Relaxed structures from a DFT study of F on O's site next to Ge on Al's site in Al2O3 (R-3c)

They can include metastable forms, forms that only their symmetry keeps from distorting, and reference structures, such as a clean host or a free molecule. Many lattices were held, and may come from another functional. Learned potentials proposed many of the starting structures, and made any amorphous part.

A supercell with the defect (75 Al, 1 F, 1 Ge and 113 O atoms), relaxed in r2SCAN:
190
Lattice="4.7596 10.9917 -4.3321 7.1393 -9.6178 -4.3321 -11.8989 -1.374 -4.3321" pbc="T T T"
Al -0.001 -0.007 -11.069
Al -0.005 -2.756 -10.589
Al -2.388 1.375 -10.577
Al 2.38 1.368 -10.601
O -3.119 -5.37 -9.754
O -0.923 -4.123 -9.751
O 1.653 -2.858 -9.754
O -3.184 2.839 -9.755
O 1.643 2.865 -9.757
O -3.046 5.345 -9.777
O -3.114 -2.857 -9.748
O -0.731 -1.283 -9.742
O 4.028 -1.265 -9.745
O -3.305 -0.001 -9.747
O 1.461 -0.006 -9.745
O 6.219 0.002 -9.744
O -0.724 1.216 -9.726
O 4.026 1.252 -9.747
F -1.088 3.682 -9.657
Al -4.781 -5.521 -8.868
Al -0.001 -5.495 -8.907
Al -2.389 -1.379 -8.905
Al 2.385 -1.378 -8.906
Al 7.141 -1.377 -8.91
Al -4.803 2.733 -8.912
Al 4.771 2.727 -8.909
Al -2.391 6.883 -8.904
Al 0.079 2.615 -8.821
Al -4.747 -8.257 -8.445
Al -2.382 -4.125 -8.428
Al 2.379 -4.122 -8.423
Al -0.008 -0.052 -8.421
Al -4.766 0.006 -8.429
Al 4.759 -0.008 -8.424
Al 9.519 0 -8.417
Al -2.451 4.059 -8.38
Al 2.429 4.14 -8.436
Al -4.762 8.247 -8.425
O -3.942 -6.811 -7.706
O -6.322 -5.54 -7.733
O -3.838 -9.63 -7.583
O -1.641 -8.372 -7.587
O -6.408 -8.349 -7.569
O 0.735 -6.759 -7.59
O -1.438 -5.494 -7.598
O 3.302 -5.499 -7.594
O -4.041 -4.195 -7.573
O 0.736 -4.232 -7.583
O 5.489 -4.235 -7.6
O -6.418 -2.615 -7.597
O -1.65 -2.641 -7.576
O 3.111 -2.633 -7.596
O 7.867 -2.636 -7.596
O -3.834 -1.356 -7.588
O 0.926 -1.388 -7.58
O 5.681 -1.379 -7.592
O 10.438 -1.374 -7.579
O -6.418 -0.096 -7.593
O -1.651 -0.122 -7.573
O 3.11 -0.113 -7.579
O 7.868 -0.114 -7.583
O 0.736 1.441 -7.559
O -4.041 1.486 -7.576
O 5.487 1.48 -7.586
O 10.247 1.487 -7.574
O 3.3 2.744 -7.583
O 8.059 2.744 -7.588
O -6.229 2.752 -7.586
O -4.061 4.011 -7.571
O 0.728 3.998 -7.627
O 5.489 4.005 -7.576
O -6.413 5.609 -7.578
O -1.633 5.573 -7.643
O -3.831 6.858 -7.595
O 0.925 6.87 -7.608
O -6.41 8.128 -7.579
O -1.657 8.141 -7.55
O -4.03 9.724 -7.582
O -1.463 2.718 -7.534
O 3.133 5.615 -7.55
Al -2.366 -6.877 -6.778
Al -7.197 -6.85 -6.845
Al 4.761 -2.755 -6.754
Al 0.007 5.489 -6.764
Al 2.38 -6.865 -6.746
Al 0.006 -2.756 -6.735
Al -4.774 -2.681 -6.742
Al 9.51 -2.749 -6.738
Al -7.149 1.381 -6.742
Al -2.393 1.356 -6.722
Al 2.392 1.367 -6.727
Al 7.137 1.369 -6.743
Al -4.769 5.504 -6.731
Al 4.772 5.498 -6.73
Al -2.381 9.626 -6.733
Al 2.384 -9.619 -6.255
Al -0.001 -5.503 -6.258
Al 4.761 -5.493 -6.264
Al -7.138 -1.359 -6.256
Al -2.368 -1.372 -6.253
Al 2.385 -1.373 -6.26
Al 7.134 -1.381 -6.259
Al 4.753 2.75 -6.263
Al -9.532 2.753 -6.253
Al -4.768 2.753 -6.254
Al -2.377 6.879 -6.258
Al 2.387 6.863 -6.25
Al 7.139 6.875 -6.266
Al -0.015 2.74 -6.221
Ge -4.7 -5.407 -6.045
O 3.996 -4.002 -5.468
O -10.434 1.343 -5.455
O 4.034 -9.731 -5.411
O 1.661 -8.139 -5.414
O 6.406 -8.14 -5.411
O -0.874 -6.912 -5.428
O 3.84 -6.867 -5.415
O -2.845 -5.564 -5.413
O 1.648 -5.613 -5.425
O 6.412 -5.625 -5.444
O -0.684 -3.991 -5.408
O -5.562 -3.749 -5.391
O -8.074 -2.738 -5.414
O -3.289 -2.726 -5.406
O 1.471 -2.737 -5.414
O 6.216 -2.749 -5.43
O -10.252 -1.489 -5.413
O -0.719 -1.48 -5.411
O 4.031 -1.477 -5.423
O -5.481 -1.385 -5.43
O -7.869 0.117 -5.419
O -3.1 0.118 -5.41
O 1.655 0.109 -5.411
O 6.408 0.111 -5.422
O -5.689 1.397 -5.413
O -0.92 1.366 -5.398
O 3.834 1.376 -5.419
O -7.876 2.64 -5.42
O -3.115 2.637 -5.414
O 1.646 2.638 -5.421
O 6.395 2.626 -5.42
O -5.491 4.24 -5.417
O -0.73 4.236 -5.427
O 4.033 4.234 -5.412
O -3.295 5.496 -5.432
O 1.456 5.488 -5.431
O 6.215 5.506 -5.414
O -0.726 6.753 -5.435
O 4.032 6.764 -5.403
O 6.419 8.348 -5.41
O 1.652 8.352 -5.421
O 3.841 9.618 -5.409
Al 4.757 -8.246 -4.57
Al 2.375 -4.124 -4.593
Al -9.516 -0.002 -4.583
Al -4.756 0.04 -4.572
Al 0.006 -0.002 -4.565
Al 4.759 0.007 -4.575
Al -2.383 4.121 -4.577
Al 2.381 4.121 -4.573
Al 4.761 8.245 -4.568
Al -2.319 -4.068 -4.549
Al 2.365 -6.884 -4.105
Al -4.764 -2.696 -4.077
Al 0.026 -2.736 -4.089
Al 4.747 -2.733 -4.125
Al -7.137 1.375 -4.094
Al -2.372 1.373 -4.084
Al 2.378 1.375 -4.086
Al 0 5.496 -4.102
Al 4.748 5.504 -4.087
O 3.067 -5.388 -3.272
O 0.725 1.26 -3.254
O -1.65 2.858 -3.259
O 3.106 2.863 -3.259
O 0.92 4.123 -3.262
O 3.101 5.388 -3.252
O 0.925 -4.115 -3.246
O 3.107 -2.858 -3.25
O -1.633 -2.849 -3.242
O 0.736 -1.259 -3.242
O -4.024 -1.246 -3.238
O -6.215 0.009 -3.241
O -1.455 -0.002 -3.241
O 3.298 0.007 -3.248
O -4.025 1.269 -3.249
Al -2.374 -1.37 -2.397
Al 2.386 -1.369 -2.406
Al 0 2.75 -2.415
Al 0 0.001 -1.92
